Relaxed point defects in Cs3Na2CuAs2 (P63/mmc)

Each is one defect in a periodic cell, named by the atoms that it adds and removes. Nearby atoms may have rearranged, and its site needn't be the most stable one. Unless it was free, the lattice is the bulk crystal's, which may come from another functional.

One As vacancy (As11Cs18Cu6Na12, charge +1), loosely relaxed in r2SCAN+rVV10:
47
Lattice="8.3369 4.8133 0 0 9.6266 0 0 0 20.3284" pbc="T T T"
Cs 5.561 3.212 1.055
Cs 2.779 8.02 1.056
Cs 8.334 8.022 1.081
As 0.008 6.408 2.77
As 5.571 6.419 2.768
As 2.782 11.231 2.778
Na 2.805 4.815 3.099
Na 0.015 9.608 3.101
Na 5.568 9.627 3.092
Cs 0.008 3.207 5.028
Cu 5.562 6.418 5.082
Cs 2.784 8.017 5.056
Cu 2.781 11.227 5.092
Cu 8.335 11.231 5.083
Cs 5.562 12.834 5.057
Na 2.806 4.811 7.035
Na 0.016 9.605 7.034
Na 5.559 9.628 7.029
As 0.007 6.404 7.395
As 5.574 6.416 7.393
As 2.778 11.229 7.404
Cs 8.33 8.022 8.982
Cs 5.569 3.217 9.081
Cs 2.785 8.004 9.08
Cs 2.725 1.628 11.17
Cs 5.616 6.45 11.202
Cs 8.33 11.171 11.19
As 5.583 3.223 12.937
As 2.786 7.984 12.937
Na 3.035 4.932 13.397
Na 0.027 9.334 13.406
Na 5.287 9.785 13.42
Cu 0.006 3.194 14.917
Cu 2.786 8.029 15.243
Cu 5.56 12.821 15.243
Cs 0.001 6.367 15.347
Cs 5.593 6.435 15.347
Cs 2.735 1.629 15.383
Na 2.801 4.848 17.265
As 8.321 8.026 17.261
Na 5.487 9.658 17.254
Na 8.31 14.392 17.258
As 5.535 3.217 17.552
As 2.753 8.027 17.552
Cs 2.721 1.632 19.338
Cs 5.584 6.45 19.319
Cs 8.316 11.187 19.32

One As vacancy (As11Cs18Cu6Na12, charge -1), loosely relaxed in r2SCAN+rVV10:
47
Lattice="8.3369 4.8133 0 0 9.6266 0 0 0 20.3284" pbc="T T T"
Cs 2.792 8.021 1.01
Cs 5.566 12.825 1.011
Cs 0.018 3.199 1.071
As 0.027 6.419 2.745
As 5.569 6.396 2.74
As 2.781 11.231 2.745
Na 5.551 9.63 2.994
Na 2.813 4.816 3.116
Na 0.009 9.596 3.1
Cu 5.551 6.339 5.045
Cu 2.722 1.649 5.052
Cu 0.072 6.442 5.051
Cs 8.271 8.05 5.08
Cs 2.843 8.066 5.105
Cs 5.57 12.755 5.104
Na 2.813 4.819 7.047
Na 0.013 9.592 7.086
Na 5.545 9.634 7.304
As 0.029 6.422 7.361
As 5.565 6.39 7.353
As 2.792 11.225 7.361
Cs 0.038 3.185 9.072
Cs 5.576 3.253 9.188
Cs 2.769 7.979 9.194
Cs 5.582 6.543 11.248
Cs 2.908 11.129 11.158
Cs 8.215 11.164 11.232
As 5.515 3.325 12.983
As 2.677 7.993 12.982
Na 2.907 4.903 13.307
Na 0.009 9.479 13.297
Na 5.404 9.727 13.292
Cu 8.32 8.025 14.838
Cu 5.555 3.272 15.287
Cs 5.575 6.463 15.334
Cu 2.734 7.967 15.286
Cs 2.79 11.211 15.333
Cs 8.293 11.201 15.332
As 0.009 3.205 17.229
Na 2.802 4.836 17.219
Na 8.324 14.405 17.225
Na 5.536 9.628 17.261
As 5.553 3.23 17.598
As 2.755 7.998 17.597
Cs 2.752 1.608 19.298
Cs 5.611 6.455 19.307
Cs 8.321 11.164 19.309

One As vacancy (As11Cs18Cu6Na12, charge +2, atomic moments summing to 0.3 μB), relaxed in r2SCAN+rVV10:
47
Lattice="8.3369 4.8133 0 0 9.6266 0 0 0 20.3284" pbc="T T T"
Cs 5.561 3.21 1.073
Cs 2.78 8.019 1.073
Cs 8.333 8.022 1.092
As 2.777 1.606 2.781
As 0.007 6.401 2.777
As 5.577 6.421 2.776
Na 2.805 4.819 3.11
Na 0.008 9.601 3.111
Na 5.541 9.638 3.108
Cs 0.014 3.204 5.021
Cu 5.568 6.42 5.085
Cs 2.786 8.014 5.054
Cu 2.785 11.224 5.091
Cu 8.335 11.224 5.086
Cs 5.565 12.835 5.053
Na 2.812 4.816 7.021
Na 0.015 9.597 7.019
Na 5.539 9.641 7.017
As 0.014 6.403 7.395
As 5.579 6.415 7.393
As 2.78 11.231 7.4
Cs 8.335 8.022 8.944
Cs 2.797 8.006 9.051
Cs 5.575 12.837 9.052
Cs 2.723 1.633 11.107
Cs -0.001 6.338 11.142
Cs 5.638 6.458 11.155
As 5.577 3.22 12.918
As 2.785 7.993 12.917
Na 3.129 4.992 13.408
Na 0.025 9.229 13.422
Na 5.202 9.833 13.443
Cu 8.332 8.014 14.956
Cu 2.787 8.026 15.224
Cu 5.559 12.818 15.226
Cs 2.735 1.627 15.402
Cs 0.002 6.378 15.383
Cs 5.581 6.426 15.386
Na 2.818 4.865 17.284
As 8.321 8.026 17.26
Na 5.462 9.667 17.262
Na 8.311 14.372 17.275
As 5.534 3.215 17.533
As 2.752 8.028 17.532
Cs 2.725 1.628 19.369
Cs 5.577 6.446 19.352
Cs 8.316 11.193 19.351

One Cs vacancy (As12Cs17Cu6Na12, charge -2, atomic moments summing to 0.2 μB), relaxed in r2SCAN+rVV10:
47
Lattice="8.3369 4.8133 0 0 9.6266 0 0 0 20.3284" pbc="T T T"
Cs 2.839 8.048 0.938
Cs 5.576 12.778 0.938
Na 5.799 9.494 2.5
As 5.508 6.316 2.83
As 0.068 6.522 2.838
Na 0.014 0.163 2.863
As 2.764 1.62 2.874
Na 2.66 4.74 2.861
Cs 8.244 8.082 4.691
Cs 2.86 8.077 4.916
Cs 5.551 12.74 4.913
Cu 5.551 6.323 5.148
Cu 2.673 1.668 5.189
Cu 0.078 6.478 5.156
Na 0.021 0.02 6.888
Na 2.773 4.785 6.89
Na 5.596 9.608 6.977
As 0.015 6.43 7.448
As 5.555 6.398 7.441
As 2.799 11.219 7.477
Cs 0 3.208 9.03
Cs 5.557 3.223 9.084
Cs 2.768 8.01 9.082
Cs 5.522 6.395 11.205
Cs 0.005 6.459 11.207
Cs 2.796 11.221 11.224
As 8.323 8.028 12.712
As 5.542 3.227 12.968
As 2.752 8.021 12.971
Na 5.554 9.622 13.287
Na 2.737 4.813 13.37
Na 8.314 4.844 13.376
Cu 0.083 3.156 14.986
Cu 5.545 3.322 15.274
Cu 2.671 7.972 15.278
Cs 5.558 6.542 15.419
Cs 2.854 11.184 15.436
Cs 8.227 11.163 15.423
As 0.066 3.167 17.292
Na 2.886 4.91 17.323
Na 8.311 14.285 17.328
As 5.534 3.298 17.601
As 2.692 7.994 17.607
Na 5.318 9.774 17.753
Cs 2.445 1.796 19.597
Cs 0.012 5.951 19.591
Cs 5.949 6.628 19.574

One Na vacancy (As12Cs18Cu6Na11, charge -1), relaxed in r2SCAN+rVV10:
47
Lattice="8.3369 4.8133 0 0 9.6266 0 0 0 20.3284" pbc="T T T"
Cs 5.892 13.016 1.14
Cs 0.022 2.827 1.153
Cs 2.434 8.231 1.204
As 3.143 1.819 2.793
As 5.226 6.613 2.791
As 8.336 10.821 2.788
Na 2.797 4.817 3.085
Na 5.57 9.618 3.084
Cs 0.004 2.711 4.882
Cs 2.349 8.273 4.89
Cs 5.995 13.085 4.878
Cu 3.151 1.825 5.107
Cu 5.19 6.632 5.107
Cu 8.332 10.805 5.099
Na 2.792 4.794 6.779
Na 5.581 9.627 6.777
Na 0.017 9.615 7.29
As 0.015 6.41 7.385
As 5.568 6.412 7.385
As 2.789 11.221 7.386
Cs 5.49 3.172 9.029
Cs 2.856 7.976 9.026
Cs 8.333 8.095 9.029
Cs 2.749 1.586 11.167
Cs 0 6.449 11.169
Cs 5.586 6.399 11.171
As 5.535 3.204 12.946
As 2.783 8.014 12.948
As 8.325 8.038 12.949
Na 2.759 4.811 13.268
Na 8.323 4.816 13.297
Na 5.539 9.634 13.269
Cs 2.76 1.593 15.303
Cu -0.001 3.217 15.261
Cs 5.573 6.406 15.293
Cu 2.788 8.016 15.261
Cs 8.336 11.25 15.301
Cu 5.549 12.829 15.259
Na 5.546 9.636 17.247
Na 2.762 4.809 17.25
Na 8.314 4.821 17.395
As 5.579 3.234 17.576
As 2.734 8.045 17.577
As 8.323 7.987 17.578
Cs 0.015 6.235 19.409
Cs 5.382 6.522 19.417
Cs 2.94 11.307 19.414

One interstitial As atom (As13Cs18Cu6Na12, charge +1), relaxed in r2SCAN+rVV10:
49
Lattice="8.3369 4.8133 0 0 9.6266 0 0 0 20.3284" pbc="T T T"
Cs 5.261 3.075 0.838
Cs 2.734 7.787 0.777
Cs 8.039 8.078 0.774
As 2.056 1.215 2.096
As 5.461 6.408 2.747
As 8.301 11.112 2.707
Na 7.928 14.167 2.728
Na 2.79 5.002 3.197
Na 5.82 9.498 3.301
As 3.637 11.683 3.582
Cs 2.586 8.272 4.836
Cs 0.209 2.868 5.01
Cu 0.083 6.177 5.016
Cu 5.428 6.574 5.048
Cs 5.977 13.05 5.363
Cu 3.242 11.281 5.768
Na 2.852 4.952 6.975
Na 5.714 9.568 6.974
As 0.134 6.398 7.321
As 5.64 6.48 7.347
Na 0.135 9.622 7.419
As 2.728 11.201 7.898
Cs 2.902 7.946 9.151
Cs 8.328 8.12 9.167
Cs 5.58 12.825 9.181
Cs 5.606 6.408 11.169
Cs 0.03 6.457 11.152
Cs 2.743 1.585 11.347
As 5.567 3.216 12.847
As 2.771 7.986 12.87
As 8.31 8.039 12.868
Na 2.768 4.83 13.173
Na 5.548 9.624 13.175
Na 8.285 14.397 13.196
Cs 2.703 1.586 15.127
Cu 5.497 3.186 15.14
Cs 5.461 6.384 15.13
Cs 8.248 11.187 15.136
Cu 2.689 7.974 15.16
Cu 8.218 7.998 15.154
Na 8.145 4.716 17.036
Na 2.618 4.785 17.105
Na 5.401 9.564 17.109
As 5.405 3.143 17.434
As 8.141 7.991 17.441
As 2.626 7.917 17.451
Cs 2.547 1.524 18.93
Cs 5.448 6.276 19.119
Cs 8.144 11.238 19.152

One interstitial As atom (As13Cs18Cu6Na12, charge +3), loosely relaxed in r2SCAN+rVV10:
49
Lattice="8.3369 4.8133 0 0 9.6266 0 0 0 20.3284" pbc="T T T"
As 0.065 9.648 0.033
Cs 2.908 7.956 1
Cs 5.525 12.801 1.042
Cs 0.018 3.295 1.054
As 0.026 6.395 2.795
As 5.546 6.428 2.841
As 2.818 11.23 2.767
Na 0.021 9.618 2.953
Na 2.792 4.805 3.076
Na 5.58 9.632 3.08
Cu 2.701 11.165 5.047
Cs 0.01 3.254 5.072
Cu 5.657 6.35 5.117
Cu 0.005 6.49 5.075
Cs 2.841 7.977 5.06
Cs 5.516 12.795 5.056
Na 0.01 9.613 6.915
Na 2.78 4.804 7.075
Na 5.563 9.615 7.075
As 2.794 11.219 7.334
As 0.01 6.394 7.359
As 5.554 6.415 7.391
Cs 0.013 3.209 9.127
Cs 2.766 8.026 9.122
Cs 5.549 12.819 9.112
Cs 2.768 1.609 11.206
Cs 5.55 6.416 11.208
Cs 8.315 11.222 11.214
As 5.524 3.211 12.957
As 2.772 8.018 12.955
As 8.313 8.029 12.968
Na 2.759 4.803 13.264
Na 5.543 9.641 13.257
Na 8.31 4.816 13.402
Cu 5.609 3.256 15.242
Cu 2.676 8.088 15.231
Cs 2.812 1.632 15.255
Cu 0.004 3.144 15.253
Cs 5.507 6.465 15.267
Cs 8.324 11.191 15.266
Na 2.806 4.809 17.238
Na 5.585 9.63 17.247
Na 8.333 4.816 17.414
As 0.013 3.238 17.535
As 5.556 3.212 17.526
As 2.826 7.983 17.501
Cs 0.021 6.347 19.292
Cs 5.498 6.474 19.323
Cs 2.865 11.269 19.251

One interstitial As atom (As13Cs18Cu6Na12, charge -1), relaxed in r2SCAN+rVV10:
49
Lattice="8.3369 4.8133 0 0 9.6266 0 0 0 20.3284" pbc="T T T"
Cs 2.686 7.462 0.735
Cs 5.218 3.112 0.981
Cs 0.072 3.177 0.993
As 2.444 10.423 1.984
Na 8.126 14.153 2.585
As 5.523 6.47 2.705
As 8.211 11.109 2.729
Na 5.398 9.627 2.941
Na 2.82 5.19 3.387
As 3.374 2.343 3.613
Cs 0.023 2.999 4.86
Cs 2.618 8.417 4.909
Cu 0.085 6.262 5.037
Cu 5.374 6.582 5.021
Cs 5.962 13.066 5.229
Cu 3.016 1.884 5.803
Na 2.794 4.875 6.909
Na 5.59 9.634 6.949
As 0.093 6.422 7.35
As 5.595 6.482 7.335
Na 0.112 9.664 7.358
As 2.744 11.124 7.969
Cs 5.547 3.221 9.102
Cs 2.861 7.881 9.126
Cs 8.303 8.114 9.087
Cs 5.612 6.416 11.126
Cs 8.333 11.256 11.118
Cs 2.757 1.592 11.36
As 5.585 3.226 12.846
As 2.777 7.969 12.842
As 8.296 8.044 12.88
Na 2.765 4.845 13.184
Na 5.559 9.6 13.169
Na 8.298 14.41 13.183
Cu 2.717 7.938 15.133
Cu 5.506 12.802 15.14
Cs 5.494 6.365 15.193
Cu 8.26 7.998 15.179
Cs 2.711 11.189 15.157
Cs 8.264 11.18 15.175
Na 5.449 9.496 17.131
Na 8.227 14.31 17.136
Na 2.647 4.769 17.187
As 5.452 3.162 17.438
As 2.661 7.854 17.424
As 8.208 7.971 17.476
Cs 2.659 11.075 18.937
Cs 5.619 6.308 19.271
Cs 8.039 11.153 19.261

One interstitial As atom (As13Cs18Cu6Na12, charge -3), relaxed in r2SCAN+rVV10:
49
Lattice="8.3369 4.8133 0 0 9.6266 0 0 0 20.3284" pbc="T T T"
As 0.006 9.623 -0.001
Cs 2.763 8.046 0.935
Cs 0.04 3.197 1.045
Cs 5.579 12.807 1.058
Na 0.028 9.614 2.732
As 2.887 1.675 3.014
As 5.43 6.49 3.025
As 8.33 11.1 3.015
Na 2.792 4.833 3.241
Na 5.554 9.606 3.245
Cs 2.556 8.148 4.987
Cs 5.764 3.336 5.07
Cs 8.328 7.78 5.057
Cu 2.989 1.73 5.305
Cu 5.327 6.551 5.32
Cu 8.334 10.983 5.307
Na 2.789 4.821 7.022
Na 5.559 9.613 7.023
Na 0.03 9.617 7.303
As 0.009 6.413 7.583
As 5.569 6.413 7.592
As 2.791 11.229 7.581
Cs 5.539 3.201 9.137
Cs 2.805 8.007 9.115
Cs 8.334 8.046 9.132
Cs 0.009 6.393 11.196
Cs 5.536 6.432 11.213
Cs 2.804 11.235 11.189
As 5.552 3.208 12.749
As 2.772 8.026 12.735
As 8.335 8.024 12.743
Na 8.309 4.822 13.026
Na 2.791 4.82 13.304
Na 5.561 9.614 13.305
Cu 0.015 3.452 15.018
Cu 3.021 7.886 15.005
Cu 5.36 12.706 15.025
Cs 5.792 6.288 15.345
Cs 0.021 6.656 15.27
Cs 2.584 11.1 15.252
Na 2.803 4.827 17.085
Na 5.565 9.604 17.089
As 0.027 3.337 17.311
As 2.924 7.947 17.301
As 5.467 12.759 17.316
Na 8.309 4.816 17.594
Cs 2.764 1.616 19.253
Cs 8.328 11.237 19.285
Cs 5.588 6.401 19.404

One interstitial As atom (As13Cs18Cu6Na12, charge +2, atomic moments summing to 0.5 μB), loosely relaxed in r2SCAN+rVV10:
49
Lattice="8.3369 4.8133 0 0 9.6266 0 0 0 20.3284" pbc="T T T"
As 0.032 9.627 0.038
Cs 2.877 7.969 1.002
Cs 8.328 8.088 1.046
Cs 5.513 3.198 1.06
As 2.8 1.624 2.766
As 8.334 11.206 2.793
Na 8.317 4.825 2.933
As 5.503 6.453 2.89
Na 2.776 4.828 3.091
Na 5.549 9.623 3.088
Cs 5.527 3.195 5.074
Cs 2.791 8.012 5.056
Cs 8.334 8.052 5.073
Cu 2.722 11.196 5.052
Cu 8.335 11.29 5.08
Cu 5.587 6.401 5.176
Na 0.003 9.614 6.969
Na 2.797 4.822 7.071
Na 5.565 9.604 7.065
As 2.795 11.23 7.344
As 0.006 6.393 7.37
As 5.558 6.414 7.457
Cs 0.023 3.21 9.127
Cs 2.762 8.033 9.116
Cs 5.554 12.802 9.125
Cs 2.772 1.627 11.2
Cs 5.559 6.407 11.207
Cs 8.307 11.218 11.199
As 2.772 8.025 12.876
As 5.529 3.202 12.964
As 8.327 8.039 12.954
Na 2.769 4.833 13.265
Na 5.54 9.621 13.266
Na 8.323 4.814 13.353
Cu 0.008 3.167 15.245
Cu 2.776 8.026 15.159
Cs 0.013 6.4 15.255
Cs 5.568 6.413 15.268
Cs 2.801 11.233 15.257
Cu 5.601 12.852 15.255
Na 2.808 4.807 17.226
Na 5.585 9.618 17.222
As 2.872 7.976 17.445
Na 0.05 9.611 17.449
As 0.025 3.239 17.531
As 5.564 12.816 17.543
Cs 0.033 6.359 19.279
Cs 5.517 6.453 19.312
Cs 2.857 11.247 19.262

One interstitial As atom (As13Cs18Cu6Na12, charge -2, atomic moments summing to 0.5 μB), relaxed in r2SCAN+rVV10:
49
Lattice="8.3369 4.8133 0 0 9.6266 0 0 0 20.3284" pbc="T T T"
Cs 2.804 8.003 1.005
Cs 8.336 8.016 1.071
Cs 5.578 12.846 1.087
Na 0.017 9.602 2.778
As 2.884 1.667 2.912
As 5.46 6.471 3.018
As 8.333 11.106 2.952
Na 2.796 4.823 3.234
Na 5.562 9.606 3.232
Cs 2.588 8.13 5.013
Cs 8.334 7.81 5.073
Cs 5.734 12.936 5.093
Cu 2.967 1.715 5.212
Cu 8.335 11.005 5.25
Cu 5.359 6.53 5.314
Na 2.797 4.823 7.03
Na 5.567 9.606 7.032
Na 0.027 9.619 7.272
As 0.011 6.407 7.533
As 2.805 11.235 7.5
As 5.579 6.406 7.59
Cs 0.011 3.23 9.138
Cs 2.802 8.013 9.106
Cs 5.544 12.819 9.152
Cs 2.8 1.618 11.176
Cs 5.541 6.424 11.22
Cs 8.332 11.207 11.189
As 2.763 8.032 12.737
As 5.537 3.201 12.829
As 8.334 8.031 12.794
Na 8.31 4.821 13.058
Na 2.778 4.833 13.296
Na 5.549 9.611 13.297
Cu 2.988 7.906 15.013
Cu 0.014 3.428 15.077
Cu 5.384 12.722 15.118
Cs 2.616 11.126 15.232
Cs 5.759 6.307 15.317
Cs 0.015 6.623 15.254
Na 2.793 4.829 17.097
Na 5.566 9.612 17.095
As 2.894 7.966 17.308
As 0.023 3.328 17.375
As 5.47 12.768 17.418
Na 8.327 4.832 17.54
Cs 2.772 11.212 19.235
Cs 0.022 6.416 19.258
Cs 5.547 6.437 19.328
As 0.006 9.624 20.324

One interstitial Na atom (As12Cs18Cu6Na13, charge +1), relaxed in r2SCAN+rVV10:
49
Lattice="8.3369 4.8133 0 0 9.6266 0 0 0 20.3284" pbc="T T T"
Cs 5.52 3.272 0.502
Cs 0.043 2.984 1.023
Cs 2.681 7.845 1.043
As 5.532 5.997 2.79
As 2.878 11.048 2.76
As 8.226 11.003 2.763
Na 5.594 8.938 3.073
Na 2.885 4.53 3.16
Na 8.176 14.156 3.181
Na 5.551 11.826 3.312
Cu 5.551 6.488 5.051
Cs 2.694 8.011 5.126
Cu 8.165 11.245 5.064
Cu 2.956 11.263 5.067
Cs 0.086 3.169 5.164
Cs 5.553 3.505 5.932
Na 5.582 9.74 7.003
Na 0.126 0.161 7.248
Na 2.699 4.987 7.201
As 2.794 1.74 7.391
As 0.019 6.569 7.38
As 5.58 6.66 7.385
Cs 2.84 8.156 9.151
Cs 8.32 8.185 9.162
Cs 5.578 3.264 9.389
Cs 2.701 1.676 11.212
Cs 0.089 6.497 11.221
Cs 5.57 6.545 11.196
As 5.561 3.269 12.857
As 2.797 8.097 12.915
As 8.331 8.106 12.916
Na 8.311 4.871 13.246
Na 5.552 9.718 13.188
Na 2.799 4.865 13.257
Cu 5.536 3.233 15.143
Cs 2.742 1.631 15.177
Cs 5.548 6.449 15.16
Cu 2.777 8.05 15.223
Cu 8.324 8.071 15.224
Cs 8.328 11.275 15.184
Na 2.738 4.798 17.135
Na 5.519 9.667 17.089
Na 8.273 4.798 17.184
As 5.511 3.221 17.434
As 2.711 8 17.525
As 8.31 7.998 17.527
Cs 5.498 6.556 19.137
Cs 2.729 11.115 19.18
Cs 8.313 11.112 19.207

One interstitial Cu atom (As12Cs18Cu7Na12, charge +1), relaxed in r2SCAN+rVV10:
49
Lattice="8.3369 4.8133 0 0 9.6266 0 0 0 20.3284" pbc="T T T"
Cs 5.556 3.466 0.478
Cs 0.058 3.214 1.06
Cs 2.574 7.979 1.156
As 5.476 6.282 2.688
As 2.91 11.279 2.741
As 7.605 11.217 2.843
Cu 5.212 11.41 2.997
Na 7.689 4.515 3.236
Na 3.381 4.44 3.299
Na 5.71 8.943 3.402
Cu 5.533 6.43 5.002
Cs 2.636 8.028 5.098
Cu 8.116 11.181 5.105
Cu 3.037 11.259 5.059
Cs 0.174 3.133 5.156
Cs 5.615 3.332 5.761
Na 5.622 9.655 7.016
Na 2.813 4.915 7.192
Na 0.111 0.071 7.256
As 5.621 6.554 7.323
As 0.106 6.461 7.398
As 2.832 11.26 7.38
Cs 0.023 3.283 9.166
Cs 2.886 8.082 9.167
Cs 5.609 12.844 9.309
Cs 2.734 1.625 11.21
Cs 0.095 6.448 11.215
Cs 5.587 6.488 11.204
As 5.567 3.24 12.802
As 0.001 3.252 12.922
As 2.809 8.063 12.939
Na 2.804 4.834 13.248
Na 8.32 4.838 13.248
Na 5.563 9.693 13.187
Cu 5.557 3.236 15.085
Cs 2.754 1.65 15.193
Cs 0.014 6.474 15.174
Cs 5.561 6.451 15.184
Cu 8.335 8.081 15.233
Cu 2.796 8.069 15.252
Na 5.535 9.724 17.073
Na 2.753 4.864 17.165
Na 8.29 4.872 17.19
As 5.532 3.281 17.38
As 0.001 3.262 17.542
As 2.716 8.077 17.558
Cs 5.505 6.692 19.168
Cs 2.783 11.221 19.21
Cs 8.288 11.223 19.181

As in place of one Cs atom (As13Cs17Cu6Na12, charge +2), relaxed in r2SCAN+rVV10:
48
Lattice="8.3369 4.8133 0 0 9.6266 0 0 0 20.3284" pbc="T T T"
Cs 3.015 7.952 0.945
Cs 5.752 12.711 0.949
As 7.353 8.598 1.752
Na 0.305 1.078 2.529
Na 2.009 4.041 2.554
As 3.068 11.086 2.777
As 5.941 6.869 2.869
As 8.132 10.69 2.866
Na 5.4 9.726 3.619
Cs 5.588 3.566 4.798
Cs 2.472 7.846 4.785
Cu 2.983 11.133 5.097
Cu 5.622 6.87 5.161
Cu 7.993 10.938 5.163
Cs 0.194 3.086 5.391
Na 5.454 9.689 7.018
Na 2.841 4.794 7.1
Na 0.054 9.584 7.128
As 5.495 6.423 7.373
As 2.816 11.21 7.388
As 8.304 11.282 7.376
Cs 2.786 8.031 9.107
Cs 8.277 8.058 9.1
Cs 5.542 12.823 9.105
Cs 5.473 6.368 11.215
Cs 2.812 11.199 11.207
Cs 8.336 11.326 11.215
As 8.307 8.034 12.67
As 5.542 3.21 13.053
As 2.766 8.021 13.05
Na 0.011 0.03 13.317
Na 2.745 4.784 13.304
Na 5.582 9.609 13.263
Cu 0.049 3.176 14.926
Cs 5.576 6.447 15.268
Cs 2.807 11.218 15.295
Cs 8.328 11.195 15.278
Cu 5.578 3.23 15.361
Cu 2.774 8.01 15.359
As 0.046 3.178 17.202
Na 3.006 4.891 17.232
Na 0.053 9.4 17.231
Na 5.449 9.685 17.27
As 2.813 7.992 17.663
As 5.6 12.813 17.663
Cs 5.992 6.564 19.347
Cs 2.516 1.771 19.384
Cs 0.107 5.97 19.358

As in place of one Cs atom (As13Cs17Cu6Na12, charge -2), loosely relaxed in r2SCAN+rVV10:
48
Lattice="8.3369 4.8133 0 0 9.6266 0 0 0 20.3284" pbc="T T T"
Cs 2.769 7.7 0.905
Cs 5.731 12.394 1.004
As 8.018 9.432 1.488
Na 2.536 4.373 2.756
Na 5.494 8.993 2.809
Na 8.33 4.971 2.91
As 5.332 5.93 2.873
As 2.855 10.853 2.868
As 0.288 6.492 3.042
Cs 8.215 7.929 4.709
Cs 5.506 12.545 4.92
Cs 2.763 7.84 5.063
Cu 5.483 6.131 5.167
Cu 2.676 11.045 5.166
Cu 8.325 11.036 5.326
Na 2.747 4.716 6.902
Na 8.273 4.811 6.952
Na 5.528 9.568 7.057
As 5.514 6.385 7.45
As 2.75 11.177 7.459
As 8.28 11.216 7.584
Cs 8.315 7.979 9.013
Cs 5.485 3.223 9.097
Cs 2.739 7.996 9.115
Cs 5.512 6.4 11.191
Cs 2.811 11.22 11.207
Cs 8.287 11.286 11.202
As 8.321 8.044 12.617
As 2.764 8.046 12.934
As 5.545 3.258 12.989
Na 2.77 4.822 13.29
Na 8.329 4.935 13.287
Na 5.526 9.615 13.282
Cu 0.056 3.223 14.884
Cs 0 6.471 15.172
Cu 2.777 8.158 15.241
Cu 5.596 3.381 15.301
Cs 2.864 1.734 15.439
Cs 5.568 6.582 15.452
Na 0.027 0.105 17.211
As 0.071 3.332 17.177
Na 3.032 5.059 17.365
Na 5.393 9.851 17.483
As 5.584 3.404 17.62
As 2.828 8.236 17.555
Cs 0.069 6.415 18.911
Cs 2.287 2.097 19.737
Cs 6.369 6.92 19.901

As in place of one Cs atom (As13Cs17Cu6Na12, charge -4), loosely relaxed in r2SCAN+rVV10:
48
Lattice="8.3369 4.8133 0 0 9.6266 0 0 0 20.3284" pbc="T T T"
Cs 2.832 8.067 1.17
Cs 5.567 12.751 1.168
Cs 8.327 8.024 1.677
As 5.36 6.233 2.845
As 0.063 6.645 2.867
As 2.908 11.165 2.902
Na 2.577 4.716 3.29
Na 8.314 5.062 3.306
Na 5.862 9.44 3.372
Cu 1.997 2.053 5.079
Cu 0 5.608 5.087
Cu 6.21 6.788 5.069
Cs 2.779 8.049 5.075
As 8.246 8.036 5.073
Cs 5.542 12.811 5.079
Na 5.858 9.432 6.781
Na 2.598 4.725 6.872
Na 8.311 5.069 6.856
As 5.372 6.24 7.319
As 0.074 6.652 7.292
As 2.91 11.171 7.256
Cs -0.001 3.226 8.472
Cs 2.837 8.075 8.991
Cs 5.574 12.751 8.991
Cs 2.683 1.676 10.987
Cs 0.042 6.346 10.985
Cs 5.634 6.428 10.983
As 0.004 3.211 12.941
As 5.549 3.211 12.929
As 2.772 8.04 12.928
Na 5.536 9.642 13.123
Na 2.797 4.837 13.169
Na 8.325 14.42 13.176
Cu 0.015 3.194 15.249
Cu 5.569 3.231 15.245
Cs 5.556 6.444 15.244
Cu 2.761 8.022 15.244
Cs 2.802 11.229 15.244
Cs 8.323 11.215 15.244
Na 2.79 4.834 17.319
Na 8.322 14.422 17.316
Na 5.534 9.638 17.367
As 5.544 3.21 17.56
As 2.767 8.038 17.56
As 8.335 8.022 17.556
Cs 2.679 1.67 19.501
Cs 0.034 6.343 19.504
Cs 5.624 6.425 19.507

As in place of one Cs atom (As13Cs17Cu6Na12, charge +1, atomic moments summing to 0.5 μB), relaxed in r2SCAN+rVV10:
48
Lattice="8.3369 4.8133 0 0 9.6266 0 0 0 20.3284" pbc="T T T"
Cs 3.042 7.958 0.948
Cs 5.75 12.669 0.943
As 7.31 8.623 1.712
Na 0.27 1.107 2.489
Na 1.959 4.049 2.508
As 3.047 11.092 2.791
As 5.913 6.848 2.872
As 8.141 10.727 2.869
Na 5.402 9.727 3.596
Cs 5.584 3.57 4.791
Cs 2.476 7.838 4.774
Cu 2.976 11.131 5.109
Cu 5.635 6.86 5.175
Cu 8.006 10.942 5.174
Cs 0.197 3.094 5.35
Na 5.452 9.69 7.017
Na 2.816 4.817 7.113
Na 0.024 9.598 7.135
As 5.486 6.425 7.396
As 2.808 11.218 7.402
As 8.298 11.291 7.396
Cs 5.54 3.205 9.126
Cs 2.774 8.038 9.121
Cs 8.273 8.062 9.101
Cs 5.474 6.381 11.229
Cs 2.818 11.202 11.225
Cs 8.326 11.321 11.231
As 8.313 8.033 12.654
As 5.544 3.214 13.039
As 2.767 8.023 13.043
Na 2.734 4.793 13.304
Na 8.335 4.85 13.307
Na 5.581 9.609 13.266
Cu 0.056 3.173 14.915
Cs 0.004 6.374 15.282
Cs 5.595 6.435 15.274
Cs 2.822 11.207 15.299
Cu 2.793 7.998 15.361
Cu 5.588 12.84 15.354
As 0.068 3.168 17.204
Na 3.014 4.87 17.231
Na 0.074 9.397 17.232
Na 5.456 9.683 17.299
As 2.84 7.977 17.673
As 5.627 12.804 17.665
Cs 2.532 1.757 19.377
Cs 0.119 5.965 19.357
Cs 6.006 6.55 19.351
